Relaxed structures from a DFT study of a 4-layer stack of WSi2N4 in AbBcBbA BcCaCcB AbBcBbA BcCaCcB stacking; sites lettered from the bottom, anions in capitals

They can include metastable forms, forms that only their symmetry keeps from distorting, and reference structures, such as a clean host or a free molecule. Many lattices were held, and may come from another functional.

A free-standing sheet (16 N, 8 Si and 4 W atoms), relaxed in r2SCAN+rVV10:
28
Lattice="2.5073 -1.4476 0 2.5073 1.4476 0 0 0 52" pbc="T T F"
N 0 0 7.592
Si 1.672 0 8.084
N 1.672 0 9.818
W 3.343 0 11.073
N 1.672 0 12.328
Si 1.672 0 14.062
N 0 0 14.551
N 1.672 0 17.547
Si 3.343 0 18.037
N 3.343 0 19.77
W 0 0 21.026
N 3.343 0 22.281
Si 3.343 0 24.015
N 1.672 0 24.504
N 0 0 27.497
Si 1.672 0 27.985
N 1.672 0 29.719
W 3.343 0 30.974
N 1.672 0 32.23
Si 1.672 0 33.963
N 0 0 34.452
N 1.672 0 37.448
Si 3.343 0 37.938
N 3.343 0 39.672
W 0 0 40.927
N 3.343 0 42.183
Si 3.343 0 43.917
N 1.672 0 44.408

A free-standing sheet (16 N, 8 Si and 4 W atoms), relaxed in rev-vdW-DF2:
28
Lattice="2.5192 -1.4544 0 2.5192 1.4544 0 0 0 52" pbc="T T F"
N 0 0 7.516
Si 1.679 0 8.014
N 1.679 0 9.759
W 3.359 0 11.015
N 1.679 0 12.271
Si 1.679 0 14.015
N 0 0 14.511
N 1.679 0 17.508
Si 3.359 0 18.005
N 3.359 0 19.749
W 0 0 21.005
N 3.359 0 22.261
Si 3.359 0 24.005
N 1.679 0 24.502
N 0 0 27.499
Si 1.679 0 27.995
N 1.679 0 29.739
W 3.359 0 30.995
N 1.679 0 32.251
Si 1.679 0 33.995
N 0 0 34.491
N 1.679 0 37.488
Si 3.359 0 37.985
N 3.359 0 39.729
W 0 0 40.985
N 3.359 0 42.241
Si 3.359 0 43.986
N 1.679 0 44.484

A free-standing sheet (16 N, 8 Si and 4 W atoms), relaxed in optB86b-vdW:
28
Lattice="2.5187 -1.4542 0 2.5187 1.4542 0 0 0 52" pbc="T T F"
N 0 0 7.515
Si 1.679 0 8.015
N 1.679 0 9.761
W 3.358 0 11.017
N 1.679 0 12.273
Si 1.679 0 14.018
N 0 0 14.516
N 1.679 0 17.504
Si 3.358 0 18.004
N 3.358 0 19.749
W 0 0 21.005
N 3.358 0 22.261
Si 3.358 0 24.006
N 1.679 0 24.506
N 0 0 27.495
Si 1.679 0 27.994
N 1.679 0 29.739
W 3.358 0 30.995
N 1.679 0 32.251
Si 1.679 0 33.996
N 0 0 34.495
N 1.679 0 37.483
Si 3.358 0 37.983
N 3.358 0 39.727
W 0 0 40.983
N 3.358 0 42.24
Si 3.358 0 43.985
N 1.679 0 44.485

A free-standing sheet (16 N, 8 Si and 4 W atoms), relaxed in LDA:
28
Lattice="2.4984 -1.4425 0 2.4984 1.4425 0 0 0 52" pbc="T T F"
N 0 0 7.647
Si 1.666 0 8.138
N 1.666 0 9.87
W 3.331 0 11.112
N 1.666 0 12.354
Si 1.666 0 14.086
N 0 0 14.575
N 1.666 0 17.574
Si 3.331 0 18.064
N 3.331 0 19.796
W 0 0 21.038
N 3.331 0 22.28
Si 3.331 0 24.012
N 1.666 0 24.502
N 0 0 27.499
Si 1.666 0 27.988
N 1.666 0 29.72
W 3.331 0 30.962
N 1.666 0 32.204
Si 1.666 0 33.936
N 0 0 34.425
N 1.666 0 37.424
Si 3.331 0 37.914
N 3.331 0 39.646
W 0 0 40.888
N 3.331 0 42.13
Si 3.331 0 43.862
N 1.666 0 44.353
